Relaxed point defects in ZrSn2O6 (P-31m)

Each is one defect in a periodic cell, named by the atoms that it adds and removes. Nearby atoms may have rearranged, and its site needn't be the most stable one. Unless it was free, the lattice is the bulk crystal's, which may come from another functional.

One interstitial Ni atom (NiO48Sn16Zr8, charge -2), relaxed in r2SCAN:
73
Lattice="10.5332 0 0 5.2666 9.122 0 2.6333 -4.561 9.158" pbc="T T T"
Zr 5.408 -0.008 0.041
Zr 7.902 4.581 0.021
Zr 13.189 4.645 0
Zr 15.606 9.056 0.027
O 1.531 -0.378 1.065
O 4.747 1.559 1.11
O 12.167 3.348 1.114
O 9.621 1.53 1.244
O 7.094 3.063 1.23
O 4.432 4.594 1.192
O 9.644 4.588 1.207
O 7.034 6.039 1.235
O 12.285 6.172 1.218
O 14.828 7.519 1.237
O 9.682 7.594 1.229
O 7.138 -0.017 1.256
Sn 2.675 1.552 2.122
Sn 5.318 3.08 2.286
Sn 10.541 3.059 2.289
Sn 5.281 6.098 2.315
Sn 10.544 6.088 2.294
Sn 7.916 7.604 2.313
Sn 7.917 1.533 2.353
Sn 13.163 7.595 2.412
O 11.428 -1.537 3.431
O 6.177 1.569 3.438
O 11.304 1.569 3.45
O 8.79 3.064 3.416
O 14.136 3.127 3.408
O 6.158 4.591 3.414
O 11.394 4.589 3.422
O 8.799 6.082 3.408
O 14.074 6.085 3.443
O 6.144 -1.546 3.462
O 3.57 -0.111 3.463
O 8.769 0.008 3.458
Zr 5.243 0.054 4.546
Zr 13.186 4.51 4.542
Zr 10.58 0.056 4.568
Zr 7.918 4.579 4.579
O 7.057 -0.006 5.743
O 4.35 1.553 5.722
O 7.008 3.044 5.709
O 9.696 4.56 5.71
O 14.945 4.582 5.722
O 12.376 6.131 5.747
O 4.318 -1.481 5.761
O 9.665 -1.501 5.759
O 12.307 0.013 5.785
O 9.652 1.547 5.775
O 12.259 3.048 5.773
O 7.052 6.114 5.79
Sn 5.342 -2.923 6.662
Sn 10.541 -3.02 6.818
Sn 7.883 1.518 6.82
Sn 15.788 3.048 6.789
Sn 7.96 -1.48 6.903
Sn 13.149 -1.484 6.939
Sn 13.149 1.552 6.869
Sn 10.503 3.06 6.896
O 8.835 -3.017 7.942
O 6.212 -1.36 7.942
O 6.151 1.603 7.921
O 8.71 3.013 7.904
O 14.101 3.011 7.941
O 16.56 4.551 7.929
O 11.374 -1.509 7.969
O 8.787 0.048 7.983
O 14.032 0.062 7.95
O 11.405 1.524 7.969
O 11.597 4.328 8.111
O 3.222 -2.991 8.165
Ni 4.828 -3.835 8.698

One interstitial Ni atom (NiO48Sn16Zr8, charge -4), loosely relaxed in r2SCAN:
73
Lattice="10.5332 0 0 5.2666 9.122 0 2.6333 -4.561 9.158" pbc="T T T"
Zr 7.911 4.584 0.016
Zr 10.694 9.069 0.06
O 4.761 1.502 1.133
O 1.587 -0.388 1.188
O 9.669 1.525 1.247
O 7.076 3.061 1.182
O 12.075 3.469 1.166
O 4.423 4.613 1.163
O 14.852 7.595 1.246
O 7.16 -0.037 1.275
O 9.605 4.581 1.267
O 7.062 6.03 1.268
O 12.295 6.214 1.251
O 9.668 7.562 1.27
Sn 2.637 1.507 1.886
Sn 5.287 3.074 2.23
Sn 7.925 1.528 2.288
Sn 5.275 6.12 2.26
Sn 10.562 6.068 2.291
Sn 10.54 3.039 2.38
Sn 7.922 7.569 2.416
Sn 13.182 7.606 2.457
O 3.552 0.007 3.353
O 6.208 1.625 3.407
O 8.736 3.034 3.364
O 14.147 3.084 3.367
O 6.087 4.575 3.358
O 14.104 6.069 3.412
O 11.413 -1.584 3.495
O 6.124 -1.521 3.498
O 8.749 0.033 3.492
O 11.318 1.538 3.485
O 11.396 4.605 3.508
O 8.817 6.059 3.5
Zr 5.194 0.178 4.548
Zr 10.547 0.052 4.634
Zr 7.761 4.48 4.588
Zr 13.299 4.456 4.571
O 9.394 4.153 5.606
O 4.309 1.673 5.726
O 6.953 2.928 5.734
O 15.062 4.566 5.747
O 12.705 6.029 5.735
Sn 10.531 6.071 5.651
O 9.65 -1.474 5.847
O 4.237 -1.112 5.752
O 7 -0.077 5.803
O 12.266 0.035 5.823
O 12.21 3.101 5.817
O 7.082 6.118 5.807
O 9.686 1.498 5.875
Sn 7.897 1.43 6.835
Sn 10.565 -2.988 6.852
Sn 13.102 1.593 6.859
Sn 15.819 3.054 6.894
Sn 7.84 -1.596 7.014
Sn 13.206 -1.455 6.955
Sn 10.448 3.182 7.04
O 6.144 1.555 7.946
O 8.907 -3.045 8.028
O 11.42 -1.482 7.994
O 8.755 -0.034 8.031
O 13.971 0.147 7.998
O 11.386 1.594 8.02
O 8.643 2.888 8.011
O 14.111 3 7.975
O 16.65 4.577 7.961
Ni 5.007 -3.562 8.118
O 6.153 -1.455 8.122
O 11.706 4.453 8.141
O 3.293 -2.911 8.17
Zr 15.791 0.041 9.132
Zr 7.896 4.533 9.155

One interstitial Ni atom (NiO48Sn16Zr8, charge -3, atomic moments summing to 1 μB), loosely relaxed in r2SCAN:
73
Lattice="10.5332 0 0 5.2666 9.122 0 2.6333 -4.561 9.158" pbc="T T T"
Zr 7.905 4.582 0.014
Zr 10.667 9.1 0.035
Zr 15.621 9.058 0.02
O 1.523 -0.401 1.097
O 4.752 1.552 1.111
O 12.151 3.389 1.129
O 7.089 3.058 1.209
O 4.44 4.607 1.189
O 9.637 4.589 1.216
O 7.042 6.033 1.242
O 12.283 6.188 1.233
O 14.827 7.526 1.242
O 9.686 7.581 1.25
O 7.14 -0.026 1.258
O 9.619 1.525 1.252
Sn 2.674 1.567 2.084
Sn 7.91 1.528 2.34
Sn 5.314 3.085 2.27
Sn 10.535 3.055 2.298
Sn 5.284 6.104 2.309
Sn 10.549 6.081 2.307
Sn 7.921 7.599 2.331
Sn 13.168 7.596 2.425
O 11.429 -1.546 3.447
O 3.562 -0.068 3.426
O 6.178 1.582 3.427
O 8.774 3.051 3.392
O 14.136 3.125 3.392
O 6.146 4.585 3.4
O 11.391 4.587 3.435
O 8.802 6.085 3.424
O 14.087 6.084 3.438
O 6.141 -1.536 3.466
O 8.767 0.012 3.466
O 11.307 1.567 3.453
Zr 5.234 0.066 4.541
Zr 13.19 4.513 4.548
Zr 10.582 0.057 4.575
Zr 7.903 4.567 4.582
O 9.638 4.442 5.634
O 4.3 -1.401 5.718
O 7.051 -0.002 5.743
O 4.347 1.57 5.718
O 6.999 3.027 5.709
O 14.958 4.582 5.721
O 12.45 6.14 5.694
O 9.666 -1.491 5.77
O 12.304 0.012 5.787
O 9.659 1.532 5.785
O 12.263 3.047 5.768
O 7.047 6.109 5.785
Sn 5.33 -2.94 6.59
Sn 10.54 -3.013 6.82
Sn 7.888 1.512 6.821
Sn 15.791 3.054 6.793
Sn 7.943 -1.49 6.909
Sn 13.17 -1.493 6.944
Sn 13.145 1.554 6.865
Sn 10.5 3.075 6.901
O 8.836 -3.025 7.946
O 6.156 1.619 7.925
O 8.706 3 7.915
O 14.112 3.001 7.943
O 16.561 4.558 7.93
O 11.372 -1.5 7.965
O 6.248 -1.294 8
O 8.796 0.044 7.979
O 14.028 0.077 7.956
O 11.402 1.512 7.96
O 3.189 -2.98 8.203
O 11.622 4.25 8.155
Ni 4.845 -3.836 8.758
Zr 15.821 0.09 9.147

One interstitial Ni atom (NiO48Sn16Zr8, charge -1, atomic moments summing to 0.9 μB), loosely relaxed in r2SCAN:
73
Lattice="10.5332 0 0 5.2666 9.122 0 2.6333 -4.561 9.158" pbc="T T T"
Zr 5.33 -0.016 0.032
Zr 7.922 4.589 0.003
Zr 15.712 9.117 0.001
O 1.796 0.022 1.217
O 7.074 -0.028 1.243
O 4.38 1.544 1.18
O 7.035 3.022 1.157
O 12.292 3.053 1.233
O 4.421 4.606 1.173
O 9.685 4.567 1.21
O 7.048 6.124 1.205
O 12.299 6.112 1.244
O 14.891 7.594 1.23
O 9.642 1.517 1.26
O 9.689 7.583 1.268
Sn 5.281 3.07 2.211
Sn 7.902 1.516 2.301
Sn 2.646 1.558 2.342
Sn 10.529 3.045 2.318
Sn 5.288 6.109 2.277
Sn 10.556 6.077 2.325
Sn 7.939 7.611 2.338
Sn 13.173 7.59 2.374
O 11.437 -1.508 3.398
O 3.511 0.049 3.394
O 8.758 0.007 3.447
O 6.147 1.586 3.367
O 11.427 1.551 3.425
O 8.756 3.028 3.371
O 14.111 3.046 3.386
O 6.118 4.564 3.356
O 11.422 4.564 3.427
O 8.795 6.082 3.431
O 14.106 6.085 3.41
O 6.145 -1.525 3.465
Zr 10.532 0.01 4.609
Zr 5.291 0.104 4.569
Zr 7.838 4.534 4.568
Zr 13.236 4.535 4.574
O 4.249 -1.334 5.636
O 9.594 4.369 5.582
O 12.503 6.141 5.657
O 9.668 -1.505 5.791
O 7.042 0.012 5.761
O 12.282 0.032 5.784
O 9.649 1.514 5.776
O 4.367 1.575 5.762
O 6.987 3.01 5.76
O 12.287 3.051 5.762
O 14.972 4.564 5.768
O 7.026 6.1 5.781
Sn 5.283 -2.969 6.337
Sn 10.538 -3.023 6.87
Sn 7.918 -1.502 6.925
Sn 13.153 -1.482 6.902
Sn 7.894 1.515 6.874
Sn 13.154 1.554 6.881
Sn 15.798 3.046 6.883
Sn 10.509 3.058 6.868
O 8.801 -3.03 7.99
O 11.376 -1.494 7.974
O 6.217 -1.342 7.995
O 8.797 0.028 7.989
O 14.026 0.048 7.984
O 11.403 1.507 7.959
O 6.153 1.568 7.984
O 8.751 3.009 7.967
O 14.085 3.014 7.994
O 16.614 4.57 7.983
O 11.589 4.254 8.119
O 3.221 -2.919 8.179
Ni 4.904 -3.715 8.584
Zr 5.274 0.008 9.135

One interstitial Ni atom (NiO48Sn16Zr8, charge +1, atomic moments summing to 1 μB), loosely relaxed in r2SCAN:
73
Lattice="10.5332 0 0 5.2666 9.122 0 2.6333 -4.561 9.158" pbc="T T T"
Zr 0.015 0 0.012
Zr 10.554 9.092 0.013
O 7.019 3.026 1.143
O 7.023 0.001 1.174
O 4.288 1.511 1.2
O 9.672 1.536 1.186
O 12.313 2.943 1.201
O 4.38 4.562 1.163
O 9.695 4.561 1.183
O 7.032 6.087 1.201
O 12.288 6.093 1.17
O 9.646 7.599 1.208
O 14.915 7.59 1.176
O 1.748 -0.023 1.339
Sn 5.261 3.042 2.217
Sn 7.905 1.531 2.255
Sn 10.534 3.044 2.304
Sn 5.27 6.087 2.27
Sn 10.55 6.078 2.291
Sn 13.172 7.602 2.276
Sn 7.915 7.564 2.356
Sn 2.637 1.492 2.568
O 6.144 1.548 3.344
O 6.165 -1.527 3.391
O 11.404 -1.55 3.428
O 8.752 0.01 3.375
O 8.768 3.029 3.374
O 14.104 3.049 3.434
O 6.117 4.546 3.359
O 11.448 4.556 3.37
O 8.809 6.056 3.413
O 14.064 6.099 3.377
O 3.535 -0.047 3.478
O 11.377 1.565 3.481
Zr 10.479 -0.03 4.6
Zr 5.355 0.052 4.578
Zr 7.842 4.532 4.555
Zr 13.222 4.586 4.575
O 4.353 -1.479 5.684
O 12.283 0.035 5.746
O 9.675 4.528 5.684
O 12.346 6.131 5.708
O 9.654 -1.544 5.791
O 7.076 0.015 5.768
O 4.392 1.541 5.769
O 9.648 1.532 5.78
O 7.015 3.019 5.774
O 12.302 3.08 5.789
O 14.953 4.569 5.782
O 7.008 6.082 5.756
Sn 5.276 -3.008 6.583
Sn 13.144 -1.492 6.813
Sn 10.546 -3.047 6.905
Sn 7.931 -1.507 6.906
Sn 7.915 1.534 6.894
Sn 13.167 1.534 6.86
Sn 15.804 3.045 6.881
Sn 10.534 3.056 6.856
O 3.497 -3.038 7.859
O 6.138 -1.503 7.886
O 14.034 -0.006 7.95
O 8.771 -3.047 7.989
O 11.425 -1.515 7.964
O 8.783 0.022 7.997
O 6.151 1.531 7.979
O 11.43 1.564 7.975
O 14.044 3.036 7.981
O 8.8 3.054 7.975
O 16.664 4.553 7.994
O 11.326 4.652 7.962
Ni 5.018 -3.107 9.122
Zr 15.792 0.027 9.131
Zr 10.563 0.024 9.157

One interstitial Ni atom (NiO48Sn16Zr8, charge +3, atomic moments summing to 1 μB), loosely relaxed in r2SCAN:
73
Lattice="10.5332 0 0 5.2666 9.122 0 2.6333 -4.561 9.158" pbc="T T T"
Zr 5.341 -0.003 0.035
Ni 2.645 1.526 0.149
Zr 7.885 4.547 0.07
Zr 13.166 4.642 0.065
O 1.787 0.15 1.044
O 4.333 1.471 1.07
O 12.359 3.043 1.089
O 14.931 7.566 1.139
O 7.064 0.04 1.163
O 9.666 1.51 1.171
O 6.937 3.042 1.167
O 9.692 4.509 1.168
O 4.382 4.576 1.194
O 12.232 6.107 1.16
O 7.073 6.175 1.17
O 9.686 7.611 1.187
Sn 5.115 2.965 2.234
Sn 10.683 2.959 2.231
Sn 13.167 7.612 2.188
Sn 7.924 7.792 2.23
Sn 7.902 1.598 2.254
Sn 10.47 6.032 2.296
Sn 5.353 6.085 2.255
O 11.43 -1.437 3.324
O 6.108 1.52 3.338
O 8.846 3.051 3.332
O 6.095 4.51 3.343
O 14.114 6.184 3.346
O 6.189 -1.595 3.37
O 8.658 0.01 3.377
O 11.467 4.542 3.357
O 8.733 6.142 3.366
O 3.618 0.001 3.459
O 11.328 1.459 3.486
O 14.016 3.122 3.472
Sn 13.147 1.514 4.266
Zr 5.479 -0.084 4.522
Zr 7.863 4.535 4.458
Zr 13.241 4.788 4.512
Zr 10.302 -0.094 4.563
O 9.69 4.473 5.634
O 4.397 -1.492 5.717
O 12.356 0.147 5.729
O 4.224 1.509 5.699
O 12.369 2.923 5.747
O 7.005 2.973 5.687
O 14.943 4.611 5.736
O 9.607 -1.561 5.81
O 9.62 1.472 5.789
O 7.071 6.104 5.768
O 12.334 6.166 5.756
O 7.033 -0.083 5.88
Sn 5.244 -3.089 6.569
Sn 15.793 3.05 6.745
Sn 13.199 -1.499 6.827
Sn 10.514 3.011 6.822
Sn 10.58 -3.031 6.876
Sn 7.879 1.52 6.898
Sn 7.909 -1.549 7.034
Sn 13.16 1.53 7.212
O 11.456 -1.473 7.919
O 6.076 1.534 7.89
O 8.774 3.047 7.924
O 16.678 4.538 7.913
O 11.366 4.628 7.915
O 8.841 -3.052 7.996
O 3.666 -3.048 7.971
O 14.051 -0.055 7.999
O 8.722 0.011 8.049
O 11.356 1.585 8.043
O 14.132 3.075 7.985
O 6.04 -1.727 8.085
Zr 18.367 4.516 9.125

One interstitial Fe atom (FeO48Sn16Zr8, charge +2), loosely relaxed in r2SCAN:
73
Lattice="10.5332 0 0 5.2666 9.122 0 2.6333 -4.561 9.158" pbc="T T T"
O 7.036 -0.003 1.19
O 4.388 1.53 1.177
O 7.016 3.029 1.178
O 12.281 3.025 1.191
O 4.403 4.554 1.172
O 9.665 4.559 1.177
O 7.016 6.088 1.19
O 12.278 6.085 1.179
O 9.652 7.584 1.171
O 1.655 -0.005 1.263
O 9.706 1.429 1.259
O 14.973 7.684 1.263
Fe 10.533 -0.004 2.287
Sn 2.671 1.539 2.287
Sn 7.865 1.535 2.288
Sn 5.266 3.038 2.286
Sn 10.533 3.077 2.288
Sn 5.266 6.036 2.286
Sn 10.53 6.079 2.287
Sn 7.938 7.576 2.286
Sn 13.13 7.579 2.286
O 11.361 -1.437 3.314
O 8.879 -0.003 3.313
O 11.361 1.429 3.312
O 6.145 -1.536 3.395
O 3.496 -0.004 3.383
O 6.148 1.532 3.401
O 8.784 3.025 3.385
O 14.054 3.031 3.397
O 6.134 4.555 3.399
O 11.396 4.562 3.401
O 8.784 6.084 3.399
O 14.051 6.091 3.383
Zr 5.254 -0.008 4.581
Zr 7.905 4.549 4.579
Zr 13.177 4.567 4.582
Zr 10.53 0.003 4.834
O 7.057 -0.015 5.742
O 12.281 3 5.742
O 9.628 -1.553 5.777
O 4.379 -1.535 5.756
O 12.328 0.007 5.777
O 4.376 1.511 5.766
O 9.629 1.563 5.768
O 7.024 3.033 5.778
O 9.657 4.554 5.778
O 14.937 4.561 5.756
O 7.006 6.106 5.756
O 12.3 6.087 5.766
Sn 5.284 -3.038 6.832
Sn 15.786 3.024 6.833
Sn 10.525 -3.049 6.867
Sn 7.882 -1.528 6.9
Sn 13.176 -1.518 6.867
Sn 7.874 1.501 6.868
Sn 13.18 1.531 6.9
Sn 10.559 3.052 6.867
O 3.54 -3.015 7.957
O 8.787 -3.031 7.976
O 11.428 -1.553 7.978
O 6.132 -1.531 7.965
O 8.776 0 7.956
O 14.029 -0.005 7.977
O 11.409 1.52 7.955
O 6.151 1.555 7.99
O 8.805 2.99 7.965
O 14.057 3.045 7.966
O 16.639 4.547 7.956
O 11.375 4.571 7.99
Zr 7.904 4.552 8.898
Zr 5.256 -0.012 9.15
Zr 13.179 4.563 9.15
Zr 10.528 0.005 9.156

One interstitial Fe atom (FeO48Sn16Zr8, charge +4, atomic moments summing to 3.9 μB), loosely relaxed in r2SCAN:
73
Lattice="10.5332 0 0 5.2666 9.122 0 2.6333 -4.561 9.158" pbc="T T T"
Zr 13.187 4.71 0.032
Zr 10.648 9.079 0.008
Zr 7.884 4.544 0.067
Fe 2.647 1.558 0.262
O 1.826 0.196 1.05
O 4.317 1.467 1.064
O 12.348 3.017 1.071
O 14.925 7.565 1.134
O 7.071 0.032 1.159
O 9.673 1.503 1.168
O 6.928 3.036 1.166
O 9.696 4.504 1.166
O 4.371 4.565 1.191
O 12.238 6.116 1.155
O 7.076 6.185 1.171
O 9.684 7.62 1.187
Sn 7.896 1.592 2.25
Sn 5.351 6.09 2.247
Sn 13.172 7.614 2.207
Sn 5.134 2.983 2.259
Sn 10.652 2.961 2.253
Sn 10.479 6.031 2.285
Sn 7.94 7.756 2.269
O 11.432 -1.428 3.315
O 6.1 1.514 3.331
O 8.834 3.042 3.334
O 6.099 4.522 3.344
O 11.473 4.533 3.34
O 14.119 6.18 3.345
O 6.191 -1.603 3.37
O 8.655 0.017 3.383
O 8.753 6.134 3.375
O 3.618 0.007 3.45
O 11.336 1.454 3.469
O 14.009 3.118 3.456
Sn 13.147 1.515 4.271
Zr 5.479 -0.095 4.525
Zr 7.867 4.535 4.465
Zr 13.234 4.791 4.512
Zr 10.303 -0.088 4.567
O 9.694 4.464 5.632
O 4.397 -1.494 5.725
O 12.358 0.142 5.73
O 4.227 1.502 5.695
O 12.373 2.922 5.75
O 7.011 2.972 5.683
O 14.938 4.613 5.728
O 9.598 -1.554 5.806
O 9.632 1.479 5.792
O 7.067 6.1 5.766
O 12.33 6.17 5.759
O 7.024 -0.077 5.891
Sn 5.241 -3.098 6.566
Sn 15.788 3.046 6.707
Sn 13.197 -1.508 6.833
Sn 10.522 3.014 6.833
Sn 10.57 -3.021 6.859
Sn 7.893 1.526 6.89
Sn 7.906 -1.545 7.032
Sn 13.154 1.512 7.206
O 11.452 -1.477 7.919
O 6.083 1.553 7.886
O 8.774 3.06 7.933
O 16.656 4.536 7.902
O 11.367 4.639 7.924
O 3.663 -3.058 7.97
O 8.831 -3.055 7.997
O 14.063 -0.062 8.007
O 14.139 3.057 7.974
O 6.027 -1.734 8.112
O 8.715 0.015 8.053
O 11.359 1.586 8.052
Zr 18.305 4.511 9.088

One interstitial Fe atom (FeO48Sn16Zr8, atomic moments summing to 3.9 μB), loosely relaxed in r2SCAN:
73
Lattice="10.5332 0 0 5.2666 9.122 0 2.6333 -4.561 9.158" pbc="T T T"
Zr 10.588 9.038 0.009
Zr 15.757 9.115 0.005
O 4.28 1.52 1.141
O 7.02 3.016 1.125
O 7.045 -0.03 1.235
O 1.801 0.063 1.208
O 9.649 1.517 1.23
O 12.324 2.944 1.18
O 4.391 4.615 1.175
O 9.703 4.556 1.199
O 7.042 6.118 1.191
O 12.283 6.12 1.243
O 14.887 7.606 1.218
O 9.679 7.565 1.253
Sn 5.252 3.055 2.155
Sn 7.891 1.52 2.273
Sn 10.527 3.032 2.306
Sn 5.283 6.109 2.268
Sn 10.543 6.067 2.334
Sn 7.924 7.606 2.314
Sn 13.171 7.598 2.367
Sn 2.629 1.519 2.492
O 6.115 1.577 3.32
O 8.746 3.024 3.35
O 6.103 4.541 3.329
O 11.428 -1.502 3.385
O 3.523 -0.002 3.418
O 8.734 0.021 3.443
O 14.121 3.044 3.392
O 11.442 4.541 3.401
O 8.785 6.07 3.428
O 14.107 6.096 3.403
O 6.144 -1.541 3.468
O 11.389 1.556 3.463
Zr 7.8 4.512 4.545
Zr 10.491 -0.022 4.628
Zr 5.325 0.099 4.578
Zr 13.264 4.551 4.576
O 4.25 -1.326 5.619
O 9.574 4.337 5.593
O 12.53 6.14 5.639
O 9.653 -1.514 5.822
O 7.033 -0.004 5.811
O 12.271 0.016 5.771
O 9.657 1.509 5.804
O 4.374 1.571 5.759
O 6.994 2.984 5.762
O 12.301 3.066 5.78
O 14.982 4.56 5.777
O 7.005 6.082 5.765
Sn 5.257 -3.031 6.213
Sn 10.535 -3.033 6.897
Sn 13.157 -1.51 6.869
Sn 7.916 1.521 6.898
Sn 13.159 1.524 6.853
Sn 15.807 3.043 6.882
Sn 10.537 3.059 6.887
Sn 7.892 -1.522 6.955
O 8.778 -3.061 8.003
O 11.399 -1.507 7.977
O 8.789 0.019 8.007
O 14.027 0.018 7.97
O 11.427 1.524 7.971
O 6.162 1.568 7.992
O 8.783 3.046 7.983
O 14.072 2.993 7.987
O 16.629 4.558 7.996
O 3.308 -3.004 8.066
O 6.218 -1.375 8.108
O 11.472 4.387 8.129
Fe 5.201 -3.084 8.796
Zr 15.78 0.081 9.145
Zr 10.567 0.02 9.154

One interstitial Fe atom (FeO48Sn16Zr8, charge -2, atomic moments summing to 3.9 μB), loosely relaxed in r2SCAN:
73
Lattice="10.5332 0 0 5.2666 9.122 0 2.6333 -4.561 9.158" pbc="T T T"
Zr 10.585 8.988 0.013
O 4.228 4.852 1.034
O 4.109 1.156 1.102
O 7.339 3.066 1.054
O 7.043 -0.041 1.209
O 9.717 1.516 1.202
O 9.79 4.562 1.215
O 12.224 6.146 1.216
O 7.067 6.15 1.206
O 9.637 7.504 1.24
O 14.893 7.633 1.19
O 1.696 0.01 1.305
O 12.316 2.928 1.26
Sn 5.264 3.05 1.976
Sn 7.916 1.535 2.243
Sn 5.286 6.105 2.237
Sn 10.546 3.027 2.346
Sn 13.166 7.602 2.32
Sn 10.54 6.063 2.38
Sn 7.919 7.594 2.359
Sn 2.66 1.508 2.65
O 6.167 -1.543 3.437
O 11.408 -1.517 3.392
O 8.765 0.011 3.381
O 6.236 1.465 3.373
O 8.787 3.018 3.397
O 11.442 4.542 3.401
O 6.158 4.644 3.358
O 8.789 6.069 3.446
O 14.099 6.138 3.39
O 3.518 -0.067 3.502
O 11.368 1.532 3.496
O 14.006 3.062 3.523
Zr 7.792 4.521 4.523
Zr 10.442 -0.069 4.631
Zr 5.421 0.091 4.577
Zr 13.265 4.621 4.577
O 12.285 6.041 5.631
O 4.332 -1.477 5.651
O 12.281 0.02 5.708
O 4.379 1.555 5.716
O 9.642 4.521 5.658
O 9.732 -1.546 5.795
O 7.018 0.112 5.78
O 9.638 1.544 5.757
O 7.023 3.028 5.772
O 12.285 3.081 5.754
O 14.997 4.584 5.764
O 7.022 6.081 5.761
Sn 5.265 -3.007 6.503
Sn 13.168 -1.495 6.794
Sn 13.153 1.539 6.774
Sn 15.798 3.043 6.834
Sn 10.525 3.063 6.809
Sn 10.56 -3.031 6.917
Sn 7.918 1.53 6.911
Sn 7.904 -1.524 7.179
O 3.487 -3.093 7.848
O 11.49 -1.512 7.947
O 13.949 0.037 7.914
O 6.117 1.563 7.944
O 11.478 1.639 7.938
O 14.066 2.957 7.938
O 11.324 4.645 7.895
O 8.802 3.1 7.952
O 16.688 4.525 7.963
O 8.946 -3.322 8.119
O 5.685 -1.577 8.052
O 8.956 0.266 8.1
Zr 15.707 0.116 9.14
Fe 5.058 -3.159 9.156
Zr 10.658 0.075 9.156
Zr 18.379 4.532 9.156

One interstitial Fe atom (FeO48Sn16Zr8, charge -4, atomic moments summing to 3.9 μB), loosely relaxed in r2SCAN:
73
Lattice="10.5332 0 0 5.2666 9.122 0 2.6333 -4.561 9.158" pbc="T T T"
Zr 0.019 0.002 0.023
Zr 10.541 9.048 0.017
O 12.481 2.953 0.882
O 4.416 1.497 1.045
O 7.016 3.018 1.071
O 4.412 4.652 1.093
O 9.518 4.805 1.07
O 7.022 -0.076 1.201
O 1.762 -0.047 1.164
O 9.592 1.44 1.18
O 7.039 6.152 1.166
O 9.711 7.552 1.232
O 14.862 7.591 1.193
O 12.287 6.049 1.268
Sn 5.233 3.053 2.079
Sn 7.863 1.496 2.23
Sn 5.291 6.115 2.225
Sn 10.535 5.995 2.333
Sn 7.945 7.614 2.3
Sn 13.143 7.572 2.342
Sn 10.541 3.011 2.352
Sn 13.072 1.576 2.892
O 6.142 4.565 3.236
O 6.089 1.595 3.272
O 8.563 3.009 3.331
O 11.448 -1.553 3.391
O 3.69 -0.169 3.407
O 8.624 -0.021 3.44
O 14.298 3.382 3.401
O 14.174 6.199 3.429
O 6.135 -1.522 3.46
O 8.793 6.062 3.476
O 10.992 1.348 3.602
O 11.512 4.995 3.826
Zr 7.749 4.461 4.524
Zr 10.404 -0.132 4.641
Zr 5.351 0.122 4.572
Zr 13.358 4.632 4.629
O 9.412 4.17 5.606
O 4.325 1.652 5.686
O 6.928 2.933 5.734
O 12.287 3.065 5.733
Sn 10.607 6.046 5.7
O 4.317 -1.109 5.756
O 7.075 -0.041 5.813
O 12.262 -0.036 5.765
O 15.101 4.608 5.814
O 7.024 6.092 5.79
O 12.749 6.109 5.841
O 9.625 1.437 5.869
O 9.668 -1.537 5.983
Sn 13.128 1.512 6.8
Sn 13.243 -1.534 6.874
Sn 7.889 1.511 6.883
Sn 15.787 3.04 6.891
Sn 10.505 3.065 6.858
Sn 10.597 -3.031 6.989
Sn 7.906 -1.534 7.073
O 6.133 1.552 7.943
O 11.409 1.573 7.916
O 14.041 2.995 7.947
O 3.415 -3.078 7.984
O 6.164 -1.471 8.009
O 11.499 -1.51 8.021
O 13.985 0.071 7.976
O 8.756 3.009 7.986
O 11.422 4.482 8.04
O 16.664 4.512 8.015
O 8.874 -3.076 8.108
O 8.719 0.049 8.066
Fe 5.206 -3.123 8.964
Zr 10.561 0.035 9.136
Zr 15.774 0.006 9.123

One interstitial Fe atom (FeO48Sn16Zr8, charge -3, atomic moments summing to 3 μB), loosely relaxed in r2SCAN:
73
Lattice="10.5332 0 0 5.2666 9.122 0 2.6333 -4.561 9.158" pbc="T T T"
Zr 13.126 4.547 0.012
O 1.748 -0.072 1.094
O 4.474 1.542 1.108
O 7.036 3.028 1.107
O 12.161 3.13 1.121
O 4.407 4.623 1.132
O 7.033 -0.04 1.193
O 9.61 1.518 1.173
O 9.651 4.587 1.209
O 7.046 6.105 1.164
O 12.27 6.106 1.224
O 9.679 7.523 1.18
O 14.895 7.605 1.18
Sn 7.876 1.499 2.248
Sn 5.278 3.068 2.173
Sn 5.284 6.114 2.239
Sn 10.495 3.037 2.292
Sn 10.537 6.074 2.342
Sn 7.926 7.622 2.258
Sn 13.159 7.592 2.294
Sn 2.591 1.558 2.869
O 6.143 1.584 3.34
O 8.679 3.048 3.293
O 6.152 4.589 3.286
O 11.437 -1.509 3.365
O 3.724 -0.215 3.391
O 8.679 -0.016 3.417
O 11.409 4.556 3.435
O 8.772 6.068 3.417
O 14.122 6.154 3.376
O 6.189 -1.579 3.463
O 10.992 1.531 3.542
O 14.285 3.32 3.457
Zr 7.811 4.515 4.538
Zr 5.341 0.045 4.577
Zr 10.447 -0.049 4.616
Zr 13.255 4.615 4.577
O 9.452 4.197 5.611
O 12.271 0.005 5.737
O 4.358 1.592 5.691
O 6.957 2.967 5.737
O 12.281 3.045 5.72
O 12.649 6.154 5.697
O 4.306 -1.224 5.762
O 7.074 -0.029 5.815
O 15.022 4.596 5.777
O 7.042 6.103 5.788
O 9.681 -1.523 5.867
O 9.61 1.435 5.861
Sn 5.275 -3.092 6.283
Sn 13.16 1.531 6.813
Sn 10.567 -3.037 6.915
Sn 13.195 -1.504 6.896
Sn 7.867 1.515 6.906
Sn 10.508 3.014 6.863
Sn 15.785 3.042 6.86
Sn 7.927 -1.521 6.981
O 11.429 1.508 7.945
O 14.053 3.016 7.93
O 8.838 -3.053 8.022
O 6.204 -1.455 8.047
O 11.441 -1.507 7.989
O 8.771 0.022 8.047
O 13.986 0.064 7.974
O 6.113 1.554 7.961
O 8.75 3.007 7.981
O 11.421 4.411 8.033
O 16.663 4.542 7.973
O 3.443 -3.008 8.058
Zr 13.132 4.536 9.142
Zr 2.637 -4.556 9.156
Fe 5.361 -2.985 9.155
Zr 10.566 0.022 9.156
